Relaxed point defects in CuGaZn2Te4 (I-42m)

Each is one defect in a periodic cell, named by the atoms that it adds and removes. Nearby atoms may have rearranged, and its site needn't be the most stable one. Unless it was free, the lattice is the bulk crystal's, which may come from another functional.

One interstitial H atom (Cu6Ga6HTe24Zn12, charge +1), relaxed in r2SCAN:
49
Lattice="3.0373 -9.1119 -6.0569 3.0373 9.1119 -6.0569 9.1119 -3.0373 6.0569" pbc="T T T"
Zn 6.08 -3.053 -9.093
Zn 9.204 -0.098 -8.985
Zn 5.972 3.141 -8.985
Te 4.512 -4.512 -7.548
Te 7.601 -1.563 -7.536
Te 4.518 1.533 -7.528
Ga 6.183 -5.971 -6.154
Cu 3.044 -3.011 -6.055
Cu 9.123 -3.026 -6.059
Ga 6.091 0.011 -6.04
Ga 12.145 -0.004 -6.022
Cu 9.112 3.036 -6.049
Ga 6.07 6.065 -6.022
H 3.742 -8.346 -5.452
Te 4.533 -1.536 -4.572
Te 10.594 -1.542 -4.562
Te 7.634 1.552 -4.564
Te 4.521 4.516 -4.567
Te 13.636 -4.567 -4.526
Te 7.649 -4.498 -4.549
Te 4.739 -7.397 -4.363
Zn 3.044 0.02 -3.056
Zn 9.129 -6.084 -3.029
Zn 6.068 -3.016 -3.022
Zn 12.119 -3.02 -3.012
Zn 9.106 0.001 -3.02
Zn 6.091 3.042 -3.037
Zn 12.132 3.032 -3.039
Zn 9.097 6.054 -3.041
Te 10.626 -10.619 -1.524
Te 7.585 -7.556 -1.461
Te 4.591 -4.56 -1.461
Te 10.652 -4.581 -1.482
Te 1.526 -1.513 -1.515
Te 7.564 -1.487 -1.485
Te 4.603 1.482 -1.504
Te 10.658 1.488 -1.488
Te 7.559 4.587 -1.484
Cu 11.844 5.785 -0.275
Ga 9.101 -3.04 -0.002
Cu 6.08 -0.002 -0.001
Cu 12.145 0.002 -0.001
Ga 9.088 3.013 -0.018
Te 10.66 -7.54 1.475
Te 7.561 -4.583 1.487
Te 4.594 -1.489 1.48
Te 10.658 -1.493 1.474
Te 7.559 1.478 1.485
Zn 9.136 0.002 3

One interstitial H atom (Cu6Ga6HTe24Zn12, charge -1), loosely relaxed in r2SCAN:
49
Lattice="3.0373 -9.1119 -6.0569 3.0373 9.1119 -6.0569 9.1119 -3.0373 6.0569" pbc="T T T"
Zn 6.07 -2.99 -9.099
Te 4.5 -4.513 -7.558
Te 4.572 1.523 -7.56
Te 7.671 -1.57 -7.532
Ga 6.061 -6.047 -6.08
Cu 9.2 -3.106 -6.131
Ga 6.123 -0.012 -6.079
Ga 12.139 -0.006 -6.069
Cu 3.077 3.001 -6.111
Ga 6.041 6.083 -6.059
Cu 9.088 3.048 -6.049
Te 4.531 -7.599 -4.585
Te 7.604 -4.485 -4.601
Te 4.513 -1.512 -4.59
Te 10.579 -1.547 -4.59
Te 7.582 1.581 -4.562
Te 4.514 4.53 -4.589
Te 13.732 -4.419 -4.541
Zn 3.01 0.046 -3.058
Zn 9.093 0.022 -3.073
Zn 6.068 -9.112 -3.041
Zn 3.035 -6.056 -3.049
Zn 9.05 -6.032 -3.03
Zn 6.049 -3.018 -3.049
Zn 12.124 -3.004 -3.024
Zn 6.124 3.183 -2.972
Zn 8.967 6.027 -2.97
Te 10.737 1.439 -1.602
Te 10.614 -10.675 -1.507
Te 7.538 -7.555 -1.482
Te 4.567 -4.563 -1.497
Te 10.632 -4.565 -1.5
Te 1.483 -1.471 -1.517
Te 7.546 -1.465 -1.514
Te 4.558 1.545 -1.539
Te 7.693 4.454 -1.388
Cu 6.004 0.007 -0.057
Cu 12.148 -6.051 -0.014
Ga 9.081 -3.022 -0.013
Ga 9.716 2.43 0.615
Te 10.656 -7.548 1.459
Te 7.523 -4.54 1.48
Te 4.56 -1.485 1.463
Te 10.624 -1.465 1.455
Te 7.426 1.484 1.5
H 10.604 1.514 1.577
Zn 9.105 -6.03 2.972
Zn 9.021 0.023 3.011
Cu 9.126 -2.996 6.021

One interstitial H atom (Cu6Ga6HTe24Zn12, atomic moments summing to 0.6 μB), loosely relaxed in r2SCAN:
49
Lattice="3.0373 -9.1119 -6.0569 3.0373 9.1119 -6.0569 9.1119 -3.0373 6.0569" pbc="T T T"
Zn 6.062 -3.037 -9.116
Zn 9.212 -0.048 -8.986
Zn 6.039 3.128 -8.992
Te 4.531 -4.52 -7.551
Te 7.607 -1.554 -7.558
Te 4.53 1.531 -7.556
Ga 6.183 -5.97 -6.088
Cu 3.058 -3.015 -6.061
Cu 9.161 -3 -6.101
Ga 6.091 0.008 -6.06
Ga 6.033 6.094 -6.05
Cu 9.109 3.047 -6.036
H 3.516 -8.494 -5.25
Te 13.628 -4.592 -4.592
Te 7.704 -4.446 -4.573
Te 4.539 -1.532 -4.57
Te 10.619 -1.535 -4.58
Te 7.626 1.551 -4.567
Te 4.506 4.521 -4.588
Te 4.871 -7.293 -4.248
Zn 12.148 -3.042 -3.052
Zn 9.105 -6.074 -3.022
Zn 6.079 -3.036 -3.028
Zn 3.03 0.015 -3.041
Zn 9.116 -0.008 -3.034
Zn 6.072 3.051 -3.045
Te 10.613 -10.657 -1.543
Te 10.668 -4.579 -1.491
Te 1.484 -1.512 -1.537
Te 7.565 -1.484 -1.488
Te 4.592 1.498 -1.499
Te 10.651 1.485 -1.504
Te 7.566 4.575 -1.508
Te 7.598 -7.551 -1.426
Te 4.585 -4.537 -1.435
Cu 11.884 5.833 -0.231
Ga 9.149 -9.114 0.022
Ga 9.116 -3.036 -0.01
Cu 6.052 -0.019 -0.007
Cu 12.145 -0.005 -0.033
Ga 9.052 2.974 0.003
Te 10.7 -7.562 1.476
Te 7.574 -4.577 1.482
Te 4.552 -1.487 1.471
Te 10.661 -1.483 1.469
Te 7.507 1.441 1.51
Zn 9.112 -6.101 2.994
Zn 6.048 -3.045 2.988
Zn 9.116 -0.014 3.022
